Relaxed point defects in WO3 (P21/c)

Each is one defect in a periodic cell, named by the atoms that it adds and removes. Nearby atoms may have rearranged, and its site needn't be the most stable one. Unless it was free, the lattice is the bulk crystal's, which may come from another functional.

One interstitial Al atom (AlO48W16, charge +2, atomic moments summing to 1 μB), loosely relaxed in HSE06:
65
Lattice="0 -10.3865 0 10.57 0 0.0106 5.0921 -5.1933 7.7446" pbc="T T T"
O 4.062 -1.684 0.012
O 1.386 -8.672 0.073
O 9.302 -6.767 0.068
O 9.224 -1.617 0.11
Al 3.387 -9.134 0.414
O 4.833 -9.959 1.37
O 2.465 -10.463 1.488
W 6.635 -9.049 1.617
O 10.268 -10.201 1.736
O 2.481 -5.377 1.671
O 7.662 -5.304 1.709
O 5.002 -5.004 1.706
W 1.305 -3.934 1.668
W 6.434 -3.836 1.671
O 7.631 -10.569 1.754
W 11.603 -9.02 1.828
O 10.351 -5.021 1.775
O 2.843 -8.042 2.036
O 8.021 -7.911 2.123
O 5.437 -7.56 2.112
O 5.385 -2.326 2.135
W 9.151 -11.795 2.223
W 3.853 -11.633 2.163
W 9.08 -6.331 2.225
O 7.958 -2.771 2.247
O 2.71 -2.665 2.151
O 10.635 -2.461 2.175
O 10.639 -7.585 2.267
W 3.94 -6.505 2.26
O 6.486 -9.351 3.829
O 11.84 -9.439 3.83
O 11.899 -4.249 3.793
O 3.872 -11.285 3.864
O 6.494 -4.336 3.896
O 9.162 -11.384 3.95
O 3.872 -6.226 3.961
O 9.031 -6.086 3.956
O 10.305 -13.191 5.425
O 7.62 -12.844 5.4
O 13 -12.866 5.539
W 6.451 -8.999 5.535
W 11.78 -3.83 5.482
O 5.011 -13.223 5.648
W 11.871 -9.098 5.576
O 4.944 -7.997 5.611
O 10.26 -8.015 5.559
O 12.932 -7.686 5.612
O 7.62 -7.583 5.612
W 6.543 -3.879 5.574
W 9.117 -11.642 5.983
O 5.318 -10.571 6.005
O 10.647 -5.395 6.002
O 13.257 -5.084 6.049
W 14.489 -11.709 6.097
O 10.571 -10.606 6.122
O 7.911 -10.299 6.095
O 13.191 -10.308 6.055
W 9.244 -6.553 6.058
W 14.46 -6.408 6.158
O 5.402 -5.426 6.156
O 8.1 -4.82 6.467
O 11.779 -13.948 7.65
O 9.018 -12.56 7.578
O 6.399 -8.817 7.702
O 11.646 -8.775 7.702

One interstitial Cl atom (ClO48W16, charge -1), loosely relaxed in r2SCAN:
65
Lattice="0 -10.3865 0 10.57 0 0.0106 5.0921 -5.1933 7.7446" pbc="T T T"
O 4.005 -6.785 0.043
O 9.208 -6.707 0.093
O 3.931 -1.711 0.078
O 9.258 -1.702 0.073
O 4.998 -5.003 1.626
O 7.753 -10.604 1.698
O 10.298 -10.219 1.701
W 1.207 -9.189 1.678
W 6.6 -9.204 1.725
O 2.417 -5.409 1.657
O 10.306 -4.96 1.747
W 1.279 -4 1.679
W 6.491 -3.984 1.664
O 2.406 -10.589 1.788
O 7.679 -5.37 1.822
O 5.116 -10.227 1.862
O 10.773 -7.558 2.127
O 5.484 -2.363 2.112
W 3.913 -11.792 2.214
W 9.219 -11.831 2.231
O 2.782 -7.999 2.194
O 8.109 -7.991 2.207
O 5.483 -7.583 2.195
W 3.938 -6.614 2.208
W 9.226 -6.566 2.238
O 2.803 -2.836 2.22
O 8.071 -2.831 2.235
O 10.782 -2.385 2.22
O 11.682 -9.364 3.835
O 11.88 -4.23 3.824
O 6.239 -4.109 3.758
O 3.893 -11.415 3.936
O 9.154 -11.371 3.926
O 6.594 -9.39 3.859
O 3.878 -6.166 3.905
O 9.257 -6.224 3.949
O 10.279 -13.17 5.503
O 7.597 -12.864 5.537
O 12.873 -7.584 5.544
W 6.354 -3.806 5.488
W 11.796 -3.831 5.536
O 12.902 -12.783 5.611
W 6.506 -8.986 5.572
W 11.654 -8.949 5.55
O 4.947 -7.99 5.555
O 10.194 -7.933 5.646
O 7.664 -5.243 5.561
O 4.864 -13.167 5.655
O 7.673 -7.655 5.654
O 10.773 -5.48 5.922
O 13.222 -10.169 6.01
W 9.136 -11.643 6.062
W 14.385 -11.536 6.117
O 5.342 -10.564 6.065
O 10.61 -10.571 6.055
O 7.927 -10.281 6.075
W 14.396 -6.464 6.108
O 5.267 -5.374 6.082
O 13.261 -5.02 6.098
W 9.102 -6.203 6.183
Cl 9 -14.616 7.467
O 6.338 -14.028 7.702
O 11.716 -14.016 7.745
O 6.398 -8.768 7.718
O 11.732 -8.797 7.696

One interstitial Cl atom (ClO48W16, charge +1), loosely relaxed in r2SCAN:
65
Lattice="0 -10.3865 0 10.57 0 0.0106 5.0921 -5.1933 7.7446" pbc="T T T"
O 4.029 -6.82 0.024
O 4.093 -1.591 0.046
O 9.422 -6.822 0.08
O 9.332 -1.595 0.057
O 2.373 -10.635 1.566
O 7.655 -10.643 1.643
W 1.252 -9.228 1.632
W 6.538 -9.233 1.642
O 2.451 -5.352 1.559
O 7.596 -5.386 1.583
W 1.253 -4.008 1.616
O 10.263 -10.151 1.747
O 4.993 -4.954 1.731
O 10.278 -4.993 1.749
W 6.414 -3.841 1.68
O 4.961 -10.15 1.774
O 2.819 -8.057 2.037
O 8.094 -8.035 2.01
W 8.958 -6.448 2.105
O 8.087 -2.851 2.117
O 2.801 -2.796 2.063
W 9.226 -11.81 2.19
W 3.87 -11.742 2.201
O 5.504 -7.555 2.153
W 3.956 -6.628 2.152
O 10.769 -2.367 2.179
O 5.473 -2.316 2.259
O 10.791 -7.543 2.356
Cl 11.595 -6.712 3.545
O 11.87 -9.485 3.833
O 6.58 -9.377 3.783
O 8.902 -6.204 3.837
O 6.555 -4.237 3.803
O 11.889 -4.071 3.799
O 3.736 -11.386 3.909
O 9.101 -11.402 3.896
O 3.838 -6.245 3.865
O 4.909 -13.219 5.508
O 10.175 -13.215 5.51
W 11.733 -9.073 5.542
W 6.431 -9.005 5.499
O 4.904 -8.028 5.488
W 6.459 -3.85 5.516
W 11.711 -3.789 5.527
O 7.581 -12.812 5.586
O 10.167 -8.074 5.57
O 7.576 -7.608 5.629
O 12.881 -12.805 5.697
O 12.918 -7.705 5.706
O 5.363 -10.618 5.939
O 10.613 -5.424 5.892
O 10.643 -10.635 6.01
O 5.343 -5.42 5.978
O 13.207 -5.08 6.021
W 9.097 -11.61 6.058
W 14.437 -11.643 6.096
O 13.229 -10.267 6.144
O 7.95 -10.217 6.069
W 9.126 -6.454 6.07
W 14.402 -6.433 6.079
O 7.937 -5.042 6.083
O 11.584 -14.067 7.664
O 6.293 -13.972 7.687
O 6.291 -8.798 7.655
O 11.565 -8.737 7.71

One interstitial Cl atom (ClO48W16, charge +3), loosely relaxed in r2SCAN:
65
Lattice="0 -10.3865 0 10.57 0 0.0106 5.0921 -5.1933 7.7446" pbc="T T T"
O 5.989 -8.848 0.05
O 9.51 -6.546 0.092
O 9.25 -1.713 0.062
O 4.223 -1.309 0.06
O 7.664 -10.591 1.607
O 10.312 -10.202 1.619
O 2.435 -5.459 1.559
O 4.978 -5.041 1.63
W 1.124 -9.037 1.696
W 1.397 -4.022 1.697
W 6.374 -3.882 1.681
O 2.437 -10.517 1.764
O 8.043 -7.961 1.824
O 7.707 -5.321 1.755
O 2.797 -2.8 1.793
W 9.263 -1.49 1.996
W 6.697 -9.195 2.115
O 10.372 -4.963 2.111
W 3.827 -11.61 2.204
O 5.074 -10.178 2.175
O 10.683 -7.59 2.186
W 9.127 -6.386 2.186
O 8.068 -2.792 2.206
O 5.415 -2.406 2.168
O 10.767 -2.389 2.221
O 2.767 -7.939 2.266
W 3.947 -6.581 2.333
O 5.446 -7.559 2.362
O 9.09 -11.213 3.824
O 6.438 -4.242 3.824
O 12.197 -4.032 3.789
O 3.636 -11.655 3.941
O 11.765 -9.413 3.853
O 6.88 -9.254 3.929
O 8.947 -6.435 3.933
O 3.794 -6.038 4.004
O 10.266 -13.148 5.301
O 7.635 -12.82 5.489
O 4.91 -7.959 5.486
O 12.875 -7.562 5.545
W 6.602 -3.921 5.541
W 11.751 -3.757 5.461
W 9.11 -11.468 5.634
W 11.927 -9.106 5.573
O 4.927 -13.255 5.69
O 5.37 -10.603 5.743
O 10.211 -8.054 5.689
O 10.651 -5.361 5.727
W 6.367 -8.93 5.76
O 7.579 -7.617 5.933
O 12.859 -12.796 5.961
O 10.635 -10.618 6.018
O 13.291 -10.208 6.002
W 9.287 -6.545 6.043
O 7.933 -5.075 5.962
W 14.543 -11.757 6.083
W 14.335 -6.318 6.083
O 5.291 -5.391 6.098
O 7.958 -10.235 6.177
O 13.162 -4.981 6.255
O 6.477 -13.947 7.723
Cl 9.491 -13.868 7.744
O 9.18 -12.297 7.677
O 6.106 -8.964 7.698
O 11.694 -8.785 7.711

One interstitial Cl atom (ClO48W16, atomic moments summing to 0.9 μB), loosely relaxed in r2SCAN:
65
Lattice="0 -10.3865 0 10.57 0 0.0106 5.0921 -5.1933 7.7446" pbc="T T T"
O 4.054 -6.783 0.043
O 9.207 -6.78 0.038
O 3.945 -1.647 0.04
O 9.261 -1.644 0.054
Cl 1.403 -6.12 0.226
W 6.54 -9.242 1.644
W 1.178 -4.034 1.575
O 2.418 -10.562 1.702
O 7.709 -10.622 1.696
O 5.018 -10.214 1.663
O 10.299 -10.204 1.704
W 1.224 -9.18 1.692
O 7.652 -5.401 1.696
O 5.028 -5.003 1.691
W 6.515 -3.967 1.661
O 10.157 -4.886 1.8
O 2.523 -5.294 1.972
W 3.877 -11.808 2.194
W 9.233 -11.82 2.207
O 2.79 -7.969 2.18
O 8.056 -8.015 2.189
O 5.512 -7.612 2.175
O 10.7 -7.59 2.222
W 4.002 -6.622 2.241
W 9.153 -6.585 2.23
O 2.739 -2.805 2.165
O 8.075 -2.827 2.196
O 5.447 -2.393 2.178
O 10.767 -2.413 2.173
O 6.484 -9.441 3.804
O 11.78 -9.405 3.832
O 6.487 -4.215 3.839
O 11.739 -4.211 3.822
O 3.839 -11.383 3.903
O 9.197 -11.401 3.912
O 9.109 -6.165 3.935
O 3.997 -6.223 3.951
O 12.861 -12.796 5.546
W 6.478 -9.004 5.503
W 11.713 -8.954 5.531
O 7.58 -7.575 5.49
O 12.867 -7.575 5.546
W 6.435 -3.785 5.541
W 11.745 -3.85 5.529
O 4.901 -13.196 5.58
O 10.194 -13.218 5.589
O 7.595 -12.787 5.574
O 4.901 -8.025 5.557
O 10.161 -8.014 5.552
O 5.301 -10.569 5.99
O 10.663 -10.587 6.043
O 7.992 -10.183 5.964
O 10.628 -5.422 6.049
O 13.25 -5.036 6.006
W 9.184 -11.614 6.062
W 14.339 -11.59 6.061
O 13.214 -10.185 6.055
W 9.094 -6.395 6.084
W 14.456 -6.435 6.088
O 5.366 -5.401 6.084
O 7.948 -5.003 6.086
O 6.376 -14.016 7.714
O 11.711 -14.008 7.688
O 11.67 -8.75 7.693
O 6.391 -8.605 7.672

One interstitial Cl atom (ClO48W16, charge +2, atomic moments summing to 0.9 μB), loosely relaxed in r2SCAN:
65
Lattice="0 -10.3865 0 10.57 0 0.0106 5.0921 -5.1933 7.7446" pbc="T T T"
O 3.999 -6.781 0.042
O 4.113 -1.64 0.016
O 9.424 -6.841 0.091
O 9.317 -1.577 0.06
O 2.374 -10.695 1.501
W 1.306 -9.278 1.628
W 6.517 -9.243 1.647
O 7.536 -5.399 1.552
W 1.21 -3.987 1.634
O 7.656 -10.64 1.661
O 4.948 -10.161 1.741
O 2.362 -5.416 1.694
O 10.247 -4.989 1.732
O 4.957 -4.93 1.729
W 6.396 -3.831 1.665
O 10.283 -10.137 1.781
O 8.09 -8.034 2.041
O 2.825 -8.074 2.061
O 5.505 -7.552 2.146
W 8.898 -6.43 2.081
O 8.087 -2.858 2.103
O 2.815 -2.831 2.072
W 3.878 -11.773 2.201
W 9.206 -11.802 2.188
W 3.961 -6.625 2.16
O 10.77 -2.367 2.164
O 5.488 -2.305 2.273
O 10.813 -7.498 2.421
Cl 11.591 -6.694 3.548
O 11.924 -9.488 3.823
O 6.542 -9.379 3.775
O 8.911 -6.166 3.812
O 6.551 -4.239 3.799
O 11.852 -4.095 3.812
O 3.735 -11.387 3.898
O 9.099 -11.421 3.897
O 3.841 -6.252 3.877
O 4.91 -13.22 5.513
O 10.174 -13.202 5.544
W 11.787 -9.109 5.54
W 6.432 -8.999 5.491
O 4.916 -8.019 5.524
O 10.246 -8.017 5.452
W 6.47 -3.86 5.511
W 11.707 -3.775 5.546
O 7.585 -12.82 5.589
O 7.608 -7.624 5.596
O 12.876 -12.787 5.682
O 12.917 -7.676 5.661
O 5.355 -10.616 5.949
O 10.631 -5.418 5.896
O 10.622 -10.604 6.001
O 7.932 -10.224 6.046
O 5.354 -5.415 5.989
O 13.223 -5.049 6.023
W 14.461 -11.668 6.1
W 9.085 -11.603 6.066
W 9.137 -6.455 6.054
W 14.401 -6.412 6.083
O 7.95 -5.049 6.083
O 13.24 -10.262 6.151
O 11.603 -14.058 7.673
O 6.309 -13.967 7.703
O 6.337 -8.828 7.665
O 11.549 -8.721 7.696

One interstitial Cl atom (ClO48W16, charge +3), loosely relaxed in HSE06:
65
Lattice="0 -10.3865 0 10.57 0 0.0106 5.0921 -5.1933 7.7446" pbc="T T T"
O 4.205 -1.252 0.049
O 5.979 -8.849 0.056
O 9.483 -6.498 0.082
O 9.261 -1.674 0.068
O 7.695 -10.557 1.625
O 2.472 -5.431 1.577
O 10.34 -10.232 1.653
W 1.12 -9.037 1.688
O 5.008 -5.078 1.651
W 1.406 -4.021 1.699
W 6.369 -3.885 1.671
O 2.462 -10.491 1.806
O 8.019 -7.934 1.832
O 7.734 -5.294 1.801
O 2.767 -2.769 1.778
W 9.255 -1.489 2.009
W 6.701 -9.189 2.131
O 10.669 -7.602 2.113
O 10.405 -4.992 2.124
O 5.392 -2.423 2.092
W 3.827 -11.603 2.207
O 5.103 -10.202 2.183
O 2.748 -7.92 2.235
W 9.127 -6.378 2.194
O 8.037 -2.766 2.168
O 10.73 -2.424 2.212
W 3.946 -6.59 2.343
O 5.424 -7.59 2.363
O 9.075 -11.249 3.829
O 11.74 -9.357 3.848
O 6.411 -4.185 3.819
O 12.197 -4.005 3.792
O 3.662 -11.697 3.931
O 6.88 -9.238 3.935
O 8.973 -6.466 3.928
O 3.789 -6.079 4.009
O 10.283 -13.132 5.322
O 7.654 -12.845 5.516
O 4.943 -7.937 5.525
W 6.592 -3.922 5.535
W 11.758 -3.751 5.46
W 9.102 -11.481 5.634
W 11.916 -9.101 5.565
O 12.899 -7.585 5.578
O 4.947 -13.23 5.732
O 5.34 -10.574 5.726
O 10.234 -8.024 5.728
O 10.631 -5.335 5.712
W 6.377 -8.929 5.768
O 13.258 -10.238 5.942
O 7.905 -5.104 5.905
O 12.879 -12.816 5.966
O 10.6 -10.59 5.992
O 7.607 -7.65 5.956
W 9.289 -6.529 6.046
W 14.543 -11.746 6.086
W 14.327 -6.315 6.093
O 5.26 -5.365 6.068
O 7.93 -10.28 6.173
O 13.137 -5.002 6.243
O 6.487 -14.004 7.718
Cl 9.515 -13.858 7.744
O 9.22 -12.325 7.681
O 6.116 -8.996 7.703
O 11.703 -8.849 7.704

One interstitial Cl atom (ClO48W16, charge +2, atomic moments summing to 0.9 μB), loosely relaxed in HSE06:
65
Lattice="0 -10.3865 0 10.57 0 0.0106 5.0921 -5.1933 7.7446" pbc="T T T"
O 3.992 -6.725 0.042
O 4.113 -1.595 0.011
O 9.436 -6.802 0.097
O 9.314 -1.516 0.058
O 2.386 -10.665 1.543
W 1.296 -9.266 1.632
W 6.519 -9.246 1.647
O 7.546 -5.377 1.589
W 1.206 -3.991 1.64
O 7.675 -10.62 1.709
W 6.384 -3.82 1.659
O 4.96 -10.167 1.775
O 10.293 -10.138 1.816
O 2.37 -5.408 1.759
O 10.256 -4.996 1.756
O 4.969 -4.938 1.752
O 2.802 -8.046 2.033
O 8.074 -8.017 2.008
O 2.8 -2.809 2.048
O 5.491 -7.567 2.105
W 8.889 -6.425 2.082
O 8.072 -2.839 2.066
O 10.758 -2.378 2.121
W 3.861 -11.762 2.2
W 9.202 -11.805 2.186
W 3.964 -6.624 2.157
O 5.477 -2.302 2.227
O 10.836 -7.477 2.427
Cl 11.58 -6.705 3.541
O 11.934 -9.458 3.82
O 6.531 -9.329 3.78
O 8.914 -6.201 3.814
O 6.548 -4.185 3.795
O 11.833 -4.06 3.814
O 9.114 -11.48 3.895
O 3.73 -11.429 3.899
O 3.855 -6.308 3.872
O 10.281 -7.984 5.448
O 4.929 -13.203 5.539
W 11.793 -9.106 5.537
W 6.44 -9.004 5.495
W 6.468 -3.857 5.508
W 11.714 -3.782 5.546
O 10.201 -13.182 5.589
O 7.613 -12.856 5.625
O 4.946 -7.997 5.571
O 7.645 -7.666 5.629
O 12.909 -12.834 5.722
O 12.949 -7.71 5.682
O 5.328 -10.597 5.923
O 5.333 -5.395 5.95
O 10.603 -5.397 5.86
O 10.601 -10.583 5.967
O 7.908 -10.261 5.995
O 13.192 -5.09 5.969
W 14.462 -11.667 6.107
W 9.091 -11.606 6.064
O 13.215 -10.3 6.124
W 9.133 -6.448 6.053
W 14.406 -6.413 6.082
O 7.92 -5.078 6.056
O 11.607 -14.123 7.675
O 6.287 -14.002 7.704
O 6.352 -8.889 7.674
O 11.534 -8.76 7.688

One interstitial Cl atom (ClO48W16, charge +1), loosely relaxed in HSE06:
65
Lattice="0 -10.3865 0 10.57 0 0.0106 5.0921 -5.1933 7.7446" pbc="T T T"
O 4.024 -6.774 0.02
O 4.084 -1.536 0.044
O 9.322 -1.542 0.049
O 9.428 -6.78 0.085
O 2.384 -10.602 1.618
W 1.243 -9.218 1.638
W 6.54 -9.233 1.641
O 7.62 -5.36 1.628
O 2.476 -5.33 1.602
W 1.254 -4.011 1.615
O 7.679 -10.617 1.689
O 5.015 -4.968 1.75
W 6.41 -3.835 1.676
O 4.977 -10.159 1.805
O 10.274 -10.153 1.779
O 10.296 -5.003 1.769
O 2.799 -8.029 2.007
O 8.08 -8.01 1.983
O 2.782 -2.767 2.036
O 5.493 -7.569 2.11
W 3.958 -6.628 2.144
W 8.958 -6.444 2.113
O 8.073 -2.827 2.086
O 10.755 -2.382 2.135
W 9.224 -11.812 2.186
W 3.858 -11.731 2.202
O 5.459 -2.319 2.213
O 10.81 -7.525 2.366
Cl 11.595 -6.715 3.549
O 11.863 -9.46 3.836
O 6.571 -9.329 3.785
O 8.91 -6.245 3.845
O 6.543 -4.186 3.801
O 11.876 -4.047 3.799
O 9.119 -11.455 3.894
O 3.737 -11.432 3.912
O 3.846 -6.296 3.857
O 4.926 -13.201 5.538
O 10.201 -13.201 5.55
W 11.728 -9.071 5.543
W 6.437 -9.01 5.501
O 4.927 -8.009 5.526
W 6.451 -3.846 5.514
W 11.718 -3.797 5.526
O 7.606 -12.848 5.618
O 10.188 -8.053 5.596
O 12.911 -12.851 5.734
O 12.934 -7.729 5.711
O 7.604 -7.646 5.659
O 5.338 -10.601 5.913
O 5.317 -5.402 5.943
O 10.586 -5.404 5.862
O 10.626 -10.622 5.983
O 7.928 -10.252 6.018
O 13.177 -5.119 5.965
W 9.101 -11.616 6.052
W 14.433 -11.638 6.104
O 13.206 -10.297 6.115
W 9.117 -6.445 6.072
W 14.403 -6.437 6.071
O 7.905 -5.071 6.054
O 11.592 -14.127 7.665
O 6.279 -14.013 7.692
O 6.301 -8.85 7.654
O 11.567 -8.781 7.706

One interstitial Cl atom (ClO48W16, atomic moments summing to 0.8 μB), loosely relaxed in HSE06:
65
Lattice="0 -10.3865 0 10.57 0 0.0106 5.0921 -5.1933 7.7446" pbc="T T T"
O 4.062 -6.735 0.038
O 9.211 -6.727 0.045
O 3.94 -1.595 0.043
O 9.257 -1.588 0.052
Cl 1.422 -6.136 0.267
W 6.532 -9.237 1.644
W 1.17 -4.027 1.577
O 7.731 -10.588 1.738
O 5.036 -10.236 1.691
O 10.318 -10.22 1.738
W 1.224 -9.184 1.69
O 7.67 -5.377 1.737
O 5.044 -5.025 1.718
W 6.515 -3.975 1.661
O 2.439 -10.533 1.751
O 10.173 -4.906 1.828
O 2.527 -5.274 1.964
O 5.479 -7.631 2.129
O 2.712 -2.778 2.129
O 5.425 -2.415 2.139
O 10.746 -2.424 2.127
W 3.875 -11.814 2.195
W 9.221 -11.815 2.201
O 8.028 -7.986 2.154
O 2.769 -7.947 2.153
O 10.675 -7.611 2.194
W 3.989 -6.621 2.231
W 9.152 -6.589 2.232
O 8.053 -2.8 2.16
O 6.475 -9.383 3.799
O 11.772 -9.352 3.83
O 6.478 -4.16 3.839
O 11.736 -4.161 3.82
O 9.204 -11.456 3.911
O 3.851 -11.441 3.907
O 3.99 -6.275 3.941
O 9.116 -6.223 3.939
W 6.478 -9.008 5.502
W 11.72 -8.957 5.535
O 7.6 -7.603 5.532
W 6.441 -3.781 5.545
W 11.751 -3.846 5.526
O 4.925 -13.176 5.627
O 10.217 -13.2 5.623
O 7.62 -12.812 5.612
O 12.893 -12.823 5.581
O 4.924 -8.006 5.593
O 10.183 -7.997 5.595
O 12.891 -7.604 5.581
O 7.968 -10.216 5.934
O 5.293 -10.552 5.969
O 10.647 -10.571 6.007
O 13.194 -10.213 6.01
O 5.346 -5.381 6.05
O 10.611 -5.4 6.021
O 13.23 -5.062 5.962
O 7.926 -5.028 6.038
W 9.187 -11.612 6.062
W 14.354 -11.587 6.069
W 9.098 -6.396 6.083
W 14.457 -6.43 6.084
O 6.382 -14.065 7.716
O 11.714 -14.056 7.683
O 11.674 -8.806 7.694
O 6.388 -8.633 7.67

One interstitial Cl atom (ClO48W16, charge -1), loosely relaxed in HSE06:
65
Lattice="0 -10.3865 0 10.57 0 0.0106 5.0921 -5.1933 7.7446" pbc="T T T"
O 3.997 -6.742 0.041
O 9.203 -6.663 0.093
O 3.915 -1.694 0.08
O 9.257 -1.644 0.073
O 7.774 -10.576 1.738
O 10.315 -10.234 1.732
W 1.204 -9.187 1.68
W 6.591 -9.205 1.714
O 2.437 -5.386 1.699
O 5.021 -5.026 1.662
W 1.275 -4.005 1.677
W 6.494 -3.989 1.672
O 2.427 -10.562 1.831
O 10.322 -4.984 1.772
O 5.127 -10.249 1.873
O 7.701 -5.346 1.869
O 10.748 -7.578 2.092
O 5.457 -2.388 2.067
W 3.908 -11.792 2.217
W 9.217 -11.829 2.228
O 2.76 -7.977 2.158
O 8.077 -7.968 2.175
O 5.461 -7.604 2.151
W 3.935 -6.621 2.206
W 9.217 -6.569 2.241
O 2.779 -2.812 2.183
O 8.051 -2.803 2.204
O 10.763 -2.403 2.179
O 11.672 -9.305 3.84
O 11.866 -4.174 3.819
O 6.254 -4.053 3.769
O 3.904 -11.477 3.938
O 9.164 -11.418 3.929
O 6.58 -9.335 3.852
O 9.258 -6.275 3.949
O 3.887 -6.212 3.904
O 10.301 -13.146 5.534
W 6.374 -3.806 5.493
W 11.793 -3.829 5.532
O 7.622 -12.886 5.559
O 12.93 -12.818 5.642
W 6.508 -8.98 5.568
W 11.661 -8.945 5.559
O 4.971 -7.962 5.589
O 12.901 -7.612 5.579
O 7.657 -5.259 5.554
O 4.902 -13.143 5.699
O 10.223 -7.908 5.705
O 7.696 -7.678 5.686
O 10.745 -5.455 5.895
O 5.318 -10.538 6.034
O 10.588 -10.55 6.025
O 7.903 -10.308 6.024
O 13.194 -10.207 5.963
W 9.137 -11.635 6.065
W 14.39 -11.543 6.115
W 14.4 -6.451 6.108
O 5.247 -5.343 6.058
O 13.235 -5.046 6.055
W 9.099 -6.208 6.186
Cl 8.996 -14.62 7.44
O 6.339 -14.078 7.708
O 11.724 -14.062 7.739
O 11.747 -8.854 7.703
O 6.398 -8.819 7.712

One interstitial C atom (CO48W16, charge +2), loosely relaxed in r2SCAN:
65
Lattice="0 -10.3865 0 10.57 0 0.0106 5.0921 -5.1933 7.7446" pbc="T T T"
O 1.479 -3.577 0.017
O 4.157 -6.795 0.05
O 4.004 -1.649 0.064
O 9.354 -1.582 0.074
O 9.01 -6.935 0.154
O 7.504 -5.275 1.435
O 2.353 -10.682 1.637
W 6.562 -9.318 1.64
W 6.378 -3.756 1.639
O 7.625 -10.744 1.656
O 4.898 -10.082 1.662
W 1.293 -9.213 1.685
O 2.589 -5.409 1.675
O 10.59 -5.17 1.664
W 1.601 -3.92 1.717
O 10.307 -10.142 1.795
O 4.989 -4.885 1.78
C 10.445 -6.382 1.987
O 3.036 -8.137 2.06
O 8.103 -2.86 2.091
O 5.75 -7.498 2.16
O 11.291 -7.28 2.197
W 4.09 -6.689 2.183
W 8.447 -6.63 2.208
O 10.804 -2.482 2.172
W 9.29 -1.486 2.183
W 3.946 -11.608 2.292
O 2.95 -2.803 2.307
O 5.51 -2.183 2.301
O 8.157 -8.385 2.377
O 11.882 -9.345 3.795
O 11.833 -4.285 3.79
O 6.513 -4.137 3.809
O 9.161 -11.481 3.886
O 6.382 -9.555 3.859
O 3.941 -6.343 3.895
O 8.721 -6.122 3.851
O 3.82 -11.212 3.979
O 10.16 -7.957 5.399
O 12.882 -12.833 5.534
W 11.667 -8.942 5.503
W 11.805 -3.914 5.516
W 6.4 -3.771 5.527
O 10.245 -13.231 5.576
O 4.897 -13.144 5.575
O 7.627 -12.842 5.641
W 6.48 -9.143 5.562
O 7.57 -7.698 5.562
O 12.875 -7.616 5.632
O 4.917 -8.078 5.665
O 10.612 -10.549 5.958
O 7.914 -10.323 6.029
O 5.328 -5.387 5.981
O 10.549 -5.414 5.965
O 13.22 -5.094 5.998
W 9.207 -11.697 6.061
W 14.484 -6.505 6.079
W 9.036 -6.417 6.109
O 7.861 -5.062 6.136
W 14.298 -11.596 6.202
O 13.145 -10.223 6.182
O 5.255 -10.613 6.253
O 11.742 -14.063 7.696
O 6.333 -13.979 7.735
O 11.451 -8.599 7.673

One interstitial C atom (CO48W16, charge +4), loosely relaxed in r2SCAN:
65
Lattice="0 -10.3865 0 10.57 0 0.0106 5.0921 -5.1933 7.7446" pbc="T T T"
O 4.025 -6.763 0.046
O 4.068 -1.617 0.092
O 9.329 -1.56 0.063
C 10.63 -7.647 0.472
O 2.382 -10.655 1.564
O 7.651 -5.41 1.575
O 5.001 -10.141 1.715
W 6.461 -9.057 1.694
O 2.441 -5.353 1.747
O 10.285 -5 1.745
W 1.156 -3.875 1.69
W 6.489 -3.898 1.75
O 7.701 -10.555 1.77
O 10.329 -10.131 1.792
O 10.711 -7.524 1.782
O 5.041 -4.924 1.776
W 3.98 -1.422 2.024
W 11.907 -9.343 2.098
O 2.743 -8.017 2.087
O 5.474 -7.519 2.101
O 8.125 -2.852 2.134
O 2.867 -2.799 2.141
O 10.79 -2.348 2.115
W 9.097 -11.704 2.181
O 8.124 -7.938 2.158
W 3.812 -6.518 2.171
W 9.006 -6.388 2.261
O 5.545 -2.313 2.297
O 3.735 -11.233 3.82
O 6.571 -9.321 3.827
O 6.648 -4.246 3.786
O 11.86 -4.152 3.836
O 9.183 -11.43 3.908
O 11.864 -9.404 3.887
O 3.856 -6.275 3.904
O 9.077 -6.094 3.974
O 4.912 -13.176 5.309
W 6.405 -3.754 5.466
O 10.239 -13.235 5.637
O 7.575 -12.767 5.616
O 12.923 -12.761 5.648
W 3.826 -11.468 5.644
W 6.682 -9.085 5.562
O 4.959 -8.033 5.642
O 10.189 -7.962 5.58
O 7.608 -7.505 5.629
W 11.944 -3.922 5.576
O 12.876 -7.606 5.652
W 11.66 -8.912 5.791
O 5.376 -10.603 5.887
O 10.681 -10.581 6.036
O 8.035 -10.186 5.976
O 10.609 -5.384 6.001
O 5.394 -5.349 6.021
O 13.28 -5.046 5.996
W 9.274 -11.78 6.052
W 4.026 -6.558 6.062
W 9.052 -6.274 6.105
O 13.285 -10.186 6.171
O 7.93 -4.904 6.257
O 11.709 -14.018 7.711
O 6.012 -13.662 7.727
O 14.77 -12.174 7.681
O 6.406 -8.849 7.703
O 11.622 -8.705 7.738
